Relaxed structures from a DFT study of these cases:
- Al on Ga's site with added H near the interface of amorphous HfO2 on amorphous InGa3Zn2O8
- Al on Ga's site near the interface of amorphous HfO2 on amorphous InGa3Zn2O8

They can include metastable forms and reference structures, such as a clean host or a free molecule. Learned potentials proposed many of the starting structures, and made any amorphous part.

A periodic cell (AlGa29Hf40In10O160Zn20, charge -1, net moment 1 μB), relaxed in r2SCAN:
260
Lattice="11 0 0 0 11 0 0 0 25.96" pbc="T T T"
Ga 0.86 4.837 0.192
O 0.636 1.328 0.371
Ga 1.814 9.346 0.547
O 4.276 10.981 0.649
O 4.515 5.729 0.714
O 0.554 8.024 0.791
O 10.267 5.821 0.944
O 3.455 8.449 0.9
Zn 4.767 1.88 0.988
In 9.732 2.431 1.093
O 7.684 9.959 1.312
Zn 7.282 0.851 1.718
O 1.832 5.497 1.673
O 7.175 5.86 1.703
Zn 7.076 7.966 1.792
In 9.778 9.813 1.83
O 1.032 10.352 1.926
Ga 1.4 1.284 2.131
O 6.222 2.61 2.128
Zn 5.72 4.563 2.098
Ga 4.499 9.768 2.091
O 3.155 2.02 2.172
Ga 0.506 6.766 2.262
O 9.039 7.781 2.318
O 0.583 3.027 2.377
O 9.333 0.855 2.468
O 8.881 3.714 2.544
Ga 8.89 5.597 2.526
In 3.467 6.76 2.462
Zn 2.636 3.833 2.701
O 5.229 8.07 2.854
O 5.761 0.049 2.982
O 1.706 7.849 3.147
O 4.242 4.902 3.371
O 3.332 10.157 3.467
Zn 7.559 2.834 3.634
O 10.587 5.789 3.553
Zn 4.047 1 3.707
Ga 1.494 9.652 3.736
Ga 0.168 4.062 3.889
O 10.318 9.634 3.979
O 1.175 0.75 4.058
O 8.166 6.05 4.275
In 10.088 0.789 4.515
In 9.067 7.944 4.491
Ga 6.746 10.645 4.468
O 1.904 4.266 4.557
Ga 5.448 7.875 4.715
O 7.105 8.877 4.676
O 8.016 0.98 4.931
O 3.463 6.895 4.882
O 10.231 2.965 5.03
O 6.588 3.561 5.08
Ga 3.471 5.045 5.17
O 3.689 1.966 5.266
Ga 7.215 5.184 5.544
O 1.624 9.313 5.601
O 5.892 6.429 5.724
O 5.882 0.222 5.99
In 1.911 1.231 6.026
Ga 2.761 8.019 6.145
Zn 5.066 2.896 6.172
O 4.579 8.683 6.351
O 9.74 7.902 6.46
O 10.824 0.323 6.571
Zn 0.022 9.315 6.704
Ga 7.463 1.098 6.774
Ga 10.447 3.397 6.802
O 4.077 4.522 6.85
Ga 4.751 10.368 7.129
O 1.071 2.671 7.304
O 7.937 5.186 7.268
O 10.539 5.154 7.276
O 3.045 0.013 7.412
Zn 5.661 7.227 7.425
O 6.314 2.317 7.573
O 9.099 2.31 7.58
Ga 9.13 6.607 7.619
O 2.041 7.439 7.739
O 8.323 10.752 7.807
Ga 9.939 0.632 8.231
O 7.414 7.638 8.248
Zn 0.944 5.871 8.259
O 5.781 10.389 8.64
In 7.693 3.602 8.67
O 0.407 9.805 8.685
Ga 4.209 4.66 8.785
O 4.549 6.647 8.901
Ga 7.466 9.411 8.874
Ga 2.209 10.333 8.913
Zn 1.759 2.645 9.021
Zn 5.463 1.529 9.177
O 3.767 2.862 9.155
O 10.224 6.891 9.216
Ga 2.847 7.387 9.487
O 6.015 4.606 9.62
O 2.364 5.466 9.607
O 3.464 9.171 9.608
O 1.947 0.771 9.988
Ga 10.751 8.664 10.036
O 9.922 1.004 10.075
O 7.183 2.031 10.079
In 6.337 6.639 10.191
O 8.982 9.316 10.161
O 8.87 4.146 10.447
O 6.451 8.83 10.503
Ga 9.561 5.861 10.668
O 1.352 7.832 10.685
Ga 4.889 9.895 10.675
O 4.849 0.719 10.798
O 1.142 3.139 10.77
Ga 8.301 0.916 11.021
Zn 0.5 0.414 11.173
In 3.313 2.009 11.204
O 8.159 6.843 11.205
Ga 1.84 4.815 11.404
Zn 7.193 3.463 11.525
O 3.54 4.045 11.692
O 10.976 5.311 11.688
Ga 7.977 8.788 11.703
O 5.084 6.707 11.875
O 0.161 9.582 11.928
In 10.256 3.131 11.991
O 7.706 10.667 12.231
O 4.554 9.399 12.402
O 8.32 2.1 12.509
Ga 4.743 5.079 12.515
Al 1.123 8.038 12.518
O 10.975 1.301 12.839
O 2.073 6.385 12.817
O 2.81 0.956 12.933
O 6.235 4.128 12.975
Zn 5.709 8.075 13.199
O 1.31 3.748 13.339
O 10.634 7.425 13.379
O 7.615 8.236 13.399
Zn 10.375 10.399 13.482
Zn 3.438 10.227 13.612
O 9.717 4.187 13.802
Hf 0.25 5.526 13.856
O 2.08 8.635 14.01
Hf 7.417 0.811 14.08
Hf 1.56 1.967 14.092
O 4.285 5.259 14.362
Zn 8.957 7.464 14.534
O 5.726 2.027 14.701
Hf 3.163 6.945 14.676
O 8.921 10.681 14.742
Hf 5.716 4.022 15.032
O 4.908 7.956 14.966
O 0.519 10.794 15.072
O 8.47 2.142 15.338
O 6.122 10.618 15.275
O 1.657 5.69 15.356
O 3.039 2.454 15.497
O 3.301 10.578 15.519
O 7.31 5.066 15.579
O 10.062 5.971 15.595
O 0.41 2.192 15.763
Hf 9.12 4.101 15.785
Hf 9.939 0.856 16.108
Hf 4.601 0.989 16.104
Hf 1.576 9.469 16.14
O 7.95 7.894 16.153
Hf 6.161 8.863 16.417
O 2.696 7.68 16.587
O 10.987 8.124 16.697
O 5.399 3.937 17.022
O 10.95 4.132 17.036
Hf 1.826 2.996 17.145
Hf 0.681 6.222 17.067
O 5.469 7.181 17.543
O 10.091 10.392 17.51
O 5.94 1.201 17.611
O 8.432 4.275 17.703
Hf 9.126 8.5 17.739
Hf 6.84 5.626 17.792
O 9.511 1.84 17.887
O 3.488 1.876 17.889
O 4.931 9.707 17.922
O 7.476 9.693 17.909
O 2.138 10.111 17.885
O 2.178 4.834 18.004
Hf 3.679 8.078 18.423
O 1.034 1.795 18.561
O 8.228 6.847 18.673
Hf 5.271 2.84 18.795
Hf 10.048 3.653 18.883
O 10.744 5.771 18.892
O 1.647 7.517 18.972
Hf 6.397 10.935 19.219
Hf 10.059 0.425 19.259
Hf 2.661 0.506 19.316
O 6.058 4.774 19.406
O 10.13 8.437 19.541
O 3.828 6.46 19.672
O 6.911 2.094 19.789
Hf 1.774 5.627 19.912
O 4.617 0.928 19.988
O 3.242 9.417 20.086
O 8.351 10.808 20.123
O 8.839 4.525 20.242
O 0.766 10.788 20.172
O 0.715 3.91 20.313
O 4.178 3.438 20.424
Hf 9.456 6.498 20.432
O 9.839 2.092 20.467
Hf 0.963 8.771 20.508
O 6.132 9.743 20.936
O 2.348 1.615 21.129
Hf 4.737 5.317 21.172
Hf 7.622 3.243 21.28
O 0.405 6.79 21.257
O 8.048 7.683 21.305
Hf 0.543 2.307 21.532
O 2.65 5.581 21.738
Hf 8.099 9.623 21.808
Hf 4.358 9.038 21.859
O 10.264 9.475 21.924
Hf 4.201 2.006 21.995
O 6.638 4.89 21.966
O 5.292 7.174 22.007
O 2.275 8.43 22.147
O 9.138 5.705 22.446
O 6.222 2.128 22.489
O 4.207 10.956 22.509
O 8.694 2.814 22.944
O 4.24 3.969 22.894
Hf 7.239 6.663 22.935
O 0.462 3.484 23.124
Hf 1.623 6.749 23.073
O 0.418 0.933 23.223
O 7.216 8.689 23.492
O 8.666 10.757 23.486
Hf 10.659 10.145 23.738
Hf 9.634 4.394 23.885
O 0.304 8.188 23.946
O 3.158 1.708 24.009
O 4.28 8.916 24.006
Hf 7.098 2.186 24.398
O 5.797 5.953 24.45
O 3.104 6.357 24.389
O 0.309 5.782 24.511
Hf 3.913 10.854 24.55
O 6.061 0.294 24.667
Hf 1.259 2.178 24.659
O 8.489 6.52 24.713
Hf 4.14 4.473 24.785
O 1.912 10.274 24.936
O 8.012 3.913 25.066
Hf 7.492 9.954 25.151
O 5.412 2.984 25.384
Hf 4.636 7.447 25.353
Hf 10.184 7.35 25.395
O 10.663 3.487 25.52
O 2.323 3.819 25.46
O 9.597 9.401 25.501
Zn 7.187 5.473 25.81
O 8.202 1.259 25.869
O 6.297 8.37 25.954

A periodic cell (AlGa29Hf40In10O160Zn20), relaxed in r2SCAN:
260
Lattice="11 0 0 0 11 0 0 0 25.96" pbc="T T T"
O 6.268 8.382 0.001
Ga 0.854 4.843 0.185
O 0.616 1.335 0.382
Ga 1.795 9.362 0.556
O 4.502 5.738 0.734
O 4.285 10.982 0.665
O 0.486 8.086 0.846
O 10.264 5.839 0.948
O 3.426 8.451 0.912
Zn 4.761 1.887 0.978
In 9.731 2.432 1.099
O 7.686 9.958 1.31
Zn 7.277 0.844 1.722
O 1.818 5.512 1.673
O 7.171 5.855 1.702
Zn 7.065 7.969 1.776
In 9.772 9.807 1.828
O 1.031 10.376 1.948
Zn 5.693 4.569 2.048
Ga 1.392 1.296 2.13
O 6.212 2.616 2.138
Ga 4.491 9.769 2.095
O 3.146 2.023 2.165
Ga 0.501 6.779 2.273
O 0.579 3.037 2.392
O 9.003 7.776 2.35
O 9.32 0.858 2.489
Ga 8.886 5.619 2.531
In 3.459 6.753 2.46
O 8.898 3.729 2.559
Zn 2.61 3.834 2.695
O 5.225 8.076 2.844
O 5.769 0.052 2.998
O 1.701 7.859 3.169
O 4.234 4.862 3.362
O 3.336 10.169 3.482
Zn 7.527 2.907 3.612
O 10.583 5.802 3.563
Zn 4.056 1.014 3.692
Ga 1.491 9.676 3.734
Ga 0.141 4.069 3.898
O 10.294 9.637 3.99
O 1.16 0.773 4.074
O 8.172 6.035 4.306
In 10.069 0.79 4.527
In 9.037 7.949 4.501
Ga 6.716 10.647 4.505
O 1.881 4.261 4.573
Ga 5.437 7.866 4.697
O 7.079 8.878 4.706
O 3.496 6.862 4.821
O 8.018 0.923 5.002
O 10.224 2.964 5.055
O 6.638 3.539 5.14
O 3.695 2.04 5.215
Ga 3.479 5.002 5.154
Ga 7.219 5.186 5.583
O 1.602 9.325 5.591
O 5.893 6.431 5.717
O 5.829 0.231 6.011
In 1.907 1.351 5.99
Ga 2.728 7.992 6.029
Zn 5.093 2.858 6.193
O 4.532 8.688 6.31
O 9.697 7.918 6.473
O 10.813 0.349 6.583
Zn 10.993 9.332 6.676
Ga 7.447 1.058 6.819
Ga 10.404 3.379 6.834
O 4.082 4.489 6.837
Ga 4.673 10.356 7.139
O 1.06 2.714 7.327
O 10.47 5.14 7.313
O 7.889 5.223 7.333
O 2.998 0.128 7.379
Zn 5.671 7.275 7.386
O 6.318 2.292 7.617
O 9.09 2.3 7.648
Ga 9.122 6.624 7.647
O 1.987 7.314 7.557
O 8.326 10.738 7.862
Zn 0.935 5.774 8.24
Ga 9.954 0.592 8.276
O 7.37 7.671 8.313
O 5.79 10.401 8.6
In 7.661 3.599 8.718
O 0.328 9.848 8.681
Ga 4.172 4.623 8.766
O 4.553 6.659 8.825
Ga 7.431 9.437 8.938
Ga 2.12 10.427 8.858
Zn 1.715 2.662 9.068
O 3.758 2.799 9.147
Zn 5.514 1.423 9.216
O 10.177 6.948 9.242
Ga 2.856 7.385 9.227
O 3.474 9.212 9.219
O 2.39 5.428 9.514
O 5.951 4.609 9.598
O 1.898 0.782 10.06
O 9.937 0.962 10.123
O 7.164 2.034 10.146
In 6.294 6.639 10.145
Ga 10.77 8.685 10.098
O 8.927 9.314 10.254
O 1.517 7.887 10.44
O 8.814 4.208 10.484
O 6.281 8.847 10.59
Ga 4.65 9.789 10.596
O 0.974 3.308 10.691
Ga 9.476 5.935 10.687
O 4.832 0.58 10.826
Ga 8.321 0.913 11.051
In 3.382 1.989 11.154
Zn 0.465 0.411 11.35
O 8.046 6.873 11.253
Ga 1.777 4.897 11.393
Zn 7.236 3.457 11.624
O 3.463 4.043 11.634
O 10.954 5.574 11.668
O 4.996 6.694 11.804
Ga 7.853 8.812 11.759
O 0.376 9.497 11.873
In 10.276 3.201 12.032
O 3.561 9.21 12.054
Al 1.908 8.337 12.176
O 7.621 10.694 12.242
O 8.414 2.098 12.518
Ga 4.67 5.056 12.47
O 2.111 6.572 12.725
O 0.193 1.495 12.895
O 3.015 1.15 13.011
O 6.13 4.095 12.963
Zn 5.581 7.836 13.205
O 1.296 4.034 13.264
O 7.377 8.29 13.44
O 10.217 7.628 13.531
Zn 3.346 10.313 13.647
O 9.678 4.362 13.729
Zn 10.471 9.541 13.727
Hf 0.119 5.819 13.781
Hf 1.726 2.276 14.015
Hf 7.5 0.768 14.1
O 2.039 8.658 14.09
O 4.244 5.34 14.298
Zn 8.616 7.333 14.59
O 5.851 2.042 14.733
Hf 3.101 6.982 14.694
O 8.944 10.594 14.735
O 4.826 8.074 14.914
O 0.443 10.568 15.05
Hf 5.561 3.998 15.055
O 8.648 2.117 15.261
O 1.552 5.79 15.268
O 6.114 10.626 15.266
O 3.273 2.714 15.467
O 7.226 5.027 15.511
O 3.273 10.675 15.531
O 9.994 5.965 15.647
O 0.711 2.016 15.732
Hf 9.066 4.115 15.731
Hf 10.06 0.798 16.012
Hf 4.66 1.021 16.094
Hf 1.582 9.437 16.195
O 7.832 7.769 16.257
Hf 6.124 8.89 16.447
O 2.699 7.672 16.619
O 10.98 8.089 16.743
O 10.953 4.042 16.952
Hf 0.619 6.163 17.039
O 5.402 3.975 17.057
Hf 1.9 2.989 17.154
O 5.415 7.19 17.52
O 10.11 10.371 17.483
O 5.98 1.218 17.612
O 8.425 4.288 17.656
Hf 9.13 8.483 17.749
O 9.589 1.819 17.82
Hf 6.827 5.658 17.768
O 3.524 1.847 17.856
O 4.936 9.722 17.941
O 7.484 9.708 17.874
O 2.174 10.089 17.926
O 2.15 4.854 17.969
Hf 3.658 8.088 18.454
O 1.096 1.81 18.585
O 8.21 6.844 18.711
Hf 5.301 2.854 18.806
Hf 10.049 3.632 18.835
O 10.725 5.746 18.866
O 1.644 7.538 19.022
Hf 10.067 0.423 19.218
Hf 6.414 10.941 19.215
Hf 2.682 0.507 19.323
O 6.07 4.798 19.405
O 10.109 8.431 19.545
O 3.819 6.444 19.66
O 6.935 2.107 19.795
Hf 1.763 5.636 19.908
O 4.64 0.945 19.99
O 3.268 9.431 20.115
O 8.363 10.8 20.104
O 8.848 4.508 20.221
O 0.763 10.792 20.166
O 0.716 3.909 20.299
O 9.849 2.088 20.427
O 4.181 3.442 20.414
Hf 9.44 6.478 20.432
Hf 0.942 8.781 20.53
O 6.139 9.746 20.927
O 2.362 1.603 21.144
Hf 4.736 5.322 21.159
Hf 7.634 3.258 21.285
O 0.386 6.776 21.262
O 8.06 7.681 21.33
Hf 0.55 2.297 21.502
O 2.646 5.586 21.731
Hf 8.097 9.627 21.802
Hf 4.368 9.049 21.869
O 10.265 9.467 21.934
Hf 4.213 2.01 21.993
O 6.632 4.897 21.968
O 5.283 7.176 22.005
O 2.269 8.432 22.151
O 6.228 2.14 22.5
O 9.114 5.684 22.462
O 4.232 10.967 22.526
O 8.711 2.786 22.936
O 4.234 3.969 22.889
Hf 7.221 6.671 22.94
O 0.473 3.469 23.113
Hf 1.619 6.752 23.066
O 0.418 0.931 23.221
O 7.161 8.714 23.474
O 8.657 10.755 23.487
Hf 10.653 10.152 23.742
Hf 9.658 4.362 23.857
O 3.165 1.716 24.025
O 0.326 8.203 23.972
O 4.255 8.921 24.02
Hf 7.1 2.2 24.402
O 3.09 6.35 24.398
O 0.296 5.785 24.507
O 5.777 5.958 24.462
Hf 3.918 10.863 24.56
O 6.066 0.311 24.693
Hf 1.26 2.168 24.657
O 8.454 6.621 24.726
Hf 4.129 4.473 24.772
O 8.011 3.949 25.025
O 1.911 10.306 24.961
Hf 7.482 9.943 25.138
O 5.416 3.003 25.401
Hf 10.181 7.356 25.392
Hf 4.613 7.45 25.356
O 10.66 3.492 25.525
O 2.316 3.82 25.467
O 9.587 9.416 25.503
Zn 7.202 5.5 25.798
O 8.202 1.301 25.896

A periodic cell (AlGa29Hf40In10O160Zn20), relaxed in r2SCAN:
260
Lattice="11 0 0 0 11 0 0 0 25.96" pbc="T T T"
O 6.259 8.39 0.013
Ga 0.853 4.843 0.183
O 0.626 1.334 0.391
Ga 1.795 9.363 0.557
O 4.501 5.737 0.737
O 4.271 10.984 0.667
O 0.481 8.089 0.842
O 10.261 5.836 0.946
O 3.427 8.452 0.914
Zn 4.761 1.884 0.986
In 9.737 2.43 1.101
O 7.688 9.959 1.315
Zn 7.277 0.849 1.713
O 1.816 5.509 1.671
O 7.166 5.856 1.706
Zn 7.062 7.967 1.786
In 9.779 9.8 1.824
O 1.042 10.371 1.953
Ga 1.401 1.29 2.142
O 6.208 2.618 2.14
Zn 5.692 4.571 2.071
Ga 4.488 9.769 2.097
O 3.153 2.026 2.188
Ga 0.495 6.774 2.267
O 9.006 7.776 2.344
O 0.584 3.029 2.394
O 9.333 0.849 2.476
Ga 8.881 5.61 2.528
In 3.456 6.761 2.462
O 8.89 3.721 2.554
Zn 2.617 3.841 2.702
O 5.216 8.072 2.866
O 5.765 0.052 2.989
O 1.702 7.847 3.159
O 4.228 4.899 3.379
O 3.339 10.159 3.492
Zn 7.538 2.872 3.619
O 10.578 5.797 3.559
Zn 4.05 1.007 3.711
Ga 1.498 9.653 3.743
Ga 0.151 4.069 3.894
O 10.303 9.629 3.985
O 1.167 0.752 4.081
O 8.162 6.041 4.292
In 10.079 0.785 4.511
In 9.051 7.942 4.497
Ga 6.739 10.64 4.473
O 1.887 4.272 4.569
Ga 5.435 7.869 4.721
O 7.09 8.873 4.698
O 8.018 0.955 4.949
O 3.462 6.896 4.889
O 10.226 2.96 5.036
O 6.597 3.547 5.105
Ga 3.458 5.045 5.17
O 3.679 1.965 5.276
Ga 7.207 5.18 5.556
O 1.615 9.312 5.607
O 5.886 6.425 5.731
O 5.865 0.227 5.986
In 1.902 1.23 6.03
Ga 2.752 8.018 6.146
Zn 5.057 2.894 6.18
O 4.569 8.681 6.356
O 9.731 7.894 6.462
O 10.811 0.315 6.574
Zn 0.012 9.306 6.704
Ga 7.449 1.093 6.775
Ga 10.436 3.391 6.805
O 4.069 4.523 6.847
Ga 4.741 10.368 7.127
O 1.052 2.651 7.313
O 10.532 5.141 7.29
O 7.936 5.18 7.277
O 3.033 0.009 7.409
Zn 5.65 7.224 7.428
O 6.306 2.311 7.578
O 9.086 2.305 7.578
Ga 9.118 6.606 7.627
O 2.03 7.432 7.734
O 8.31 10.746 7.802
Ga 9.924 0.626 8.223
O 7.406 7.635 8.239
Zn 0.928 5.872 8.273
O 5.775 10.386 8.631
In 7.683 3.596 8.677
O 0.401 9.795 8.68
Ga 4.197 4.662 8.784
O 4.536 6.65 8.899
Ga 7.455 9.406 8.87
Ga 2.199 10.331 8.913
Zn 1.755 2.651 9.023
O 3.758 2.865 9.148
Zn 5.454 1.535 9.182
O 10.211 6.889 9.216
Ga 2.835 7.385 9.483
O 6.004 4.614 9.592
O 2.357 5.463 9.603
O 3.455 9.169 9.598
O 1.933 0.772 9.976
Ga 10.741 8.668 10.041
O 9.916 0.991 10.057
O 7.174 2.033 10.085
In 6.321 6.636 10.195
O 8.969 9.311 10.15
O 8.859 4.147 10.438
O 6.438 8.827 10.492
Ga 9.55 5.858 10.675
O 1.343 7.825 10.677
Ga 4.877 9.892 10.674
O 4.822 0.715 10.781
O 1.14 3.14 10.768
Ga 8.304 0.92 11.019
Zn 0.496 0.411 11.169
In 3.296 2.009 11.208
O 8.145 6.842 11.191
Ga 1.835 4.815 11.415
Zn 7.207 3.462 11.545
O 3.537 4.043 11.684
O 10.963 5.303 11.685
Ga 7.964 8.792 11.697
O 5.07 6.702 11.871
O 0.144 9.571 11.912
In 10.263 3.133 12.011
O 7.695 10.669 12.217
O 4.551 9.397 12.399
O 8.335 2.098 12.503
Ga 4.733 5.075 12.522
Al 1.113 8.026 12.514
O 10.968 1.289 12.826
O 2.062 6.37 12.807
O 2.796 0.944 12.924
O 6.229 4.128 12.973
Zn 5.702 8.069 13.2
O 1.288 3.731 13.336
O 10.622 7.415 13.369
O 7.609 8.232 13.39
Zn 10.373 10.394 13.48
Zn 3.431 10.217 13.614
O 9.7 4.191 13.805
Hf 0.24 5.522 13.863
O 2.071 8.625 13.997
Hf 7.406 0.806 14.085
Hf 1.55 1.946 14.102
O 4.278 5.256 14.363
Zn 8.945 7.455 14.537
O 5.716 2.027 14.703
Hf 3.155 6.945 14.68
O 8.917 10.679 14.734
Hf 5.712 4.021 15.04
O 4.901 7.953 14.963
O 0.525 10.808 15.059
O 8.455 2.138 15.336
O 6.118 10.616 15.269
O 1.649 5.688 15.357
O 3.024 2.443 15.495
O 3.292 10.571 15.516
O 7.308 5.062 15.585
O 10.055 5.967 15.597
O 0.389 2.204 15.76
Hf 9.115 4.094 15.797
Hf 9.93 0.857 16.107
Hf 4.591 0.984 16.107
Hf 1.563 9.471 16.146
O 7.942 7.89 16.153
Hf 6.154 8.861 16.419
O 2.689 7.686 16.584
O 10.979 8.121 16.694
O 5.388 3.946 17.025
O 10.943 4.136 17.046
Hf 1.817 2.999 17.148
Hf 0.673 6.22 17.074
O 5.462 7.186 17.545
O 10.093 10.392 17.503
O 5.935 1.208 17.608
O 8.426 4.279 17.713
Hf 9.119 8.5 17.739
Hf 6.835 5.63 17.797
O 9.504 1.842 17.883
O 3.481 1.877 17.887
O 4.921 9.715 17.914
O 7.472 9.697 17.902
O 2.126 10.113 17.887
O 2.171 4.835 18.008
Hf 3.672 8.082 18.425
O 1.029 1.799 18.563
O 8.222 6.851 18.681
Hf 5.262 2.844 18.796
Hf 10.042 3.656 18.893
O 10.738 5.773 18.902
O 1.641 7.519 18.974
Hf 6.389 10.939 19.212
Hf 10.05 0.425 19.255
Hf 2.656 0.508 19.316
O 6.057 4.774 19.413
O 10.122 8.442 19.542
O 3.822 6.463 19.672
O 6.902 2.099 19.792
Hf 1.767 5.628 19.917
O 4.612 0.933 19.988
O 3.237 9.422 20.085
O 8.341 10.81 20.119
O 0.756 10.794 20.177
O 0.713 3.909 20.324
O 8.841 4.532 20.264
O 4.171 3.442 20.427
Hf 9.447 6.506 20.443
O 9.838 2.091 20.461
Hf 0.954 8.776 20.506
O 6.118 9.744 20.924
O 2.347 1.607 21.133
Hf 4.73 5.324 21.171
Hf 7.604 3.252 21.28
O 0.395 6.795 21.265
O 8.038 7.688 21.318
Hf 0.542 2.295 21.527
O 2.645 5.591 21.743
Hf 8.078 9.632 21.806
Hf 4.351 9.044 21.861
O 10.246 9.472 21.93
Hf 4.198 2.008 21.995
O 6.628 4.901 21.975
O 5.276 7.179 22.014
O 2.267 8.44 22.146
O 6.215 2.137 22.501
O 9.126 5.722 22.482
O 4.215 10.961 22.52
O 8.695 2.801 22.931
O 4.23 3.97 22.897
Hf 7.22 6.677 22.946
O 0.47 3.472 23.127
Hf 1.617 6.762 23.072
O 0.411 0.932 23.23
O 7.159 8.714 23.481
O 8.645 10.762 23.488
Hf 10.639 10.151 23.736
Hf 9.651 4.367 23.858
O 3.158 1.713 24.019
O 0.316 8.205 23.968
O 4.255 8.919 24.015
Hf 7.095 2.202 24.403
O 3.083 6.354 24.407
O 0.294 5.788 24.509
O 5.774 5.961 24.464
Hf 3.914 10.86 24.558
O 6.059 0.312 24.695
Hf 1.26 2.167 24.667
O 8.44 6.628 24.743
Hf 4.128 4.475 24.781
O 8.007 3.951 25.027
O 1.911 10.302 24.959
Hf 7.476 9.945 25.145
O 5.411 3.001 25.402
Hf 10.174 7.356 25.392
Hf 4.612 7.452 25.357
O 10.656 3.491 25.525
O 2.315 3.817 25.472
O 9.581 9.417 25.498
Zn 7.191 5.496 25.805
O 8.199 1.302 25.893
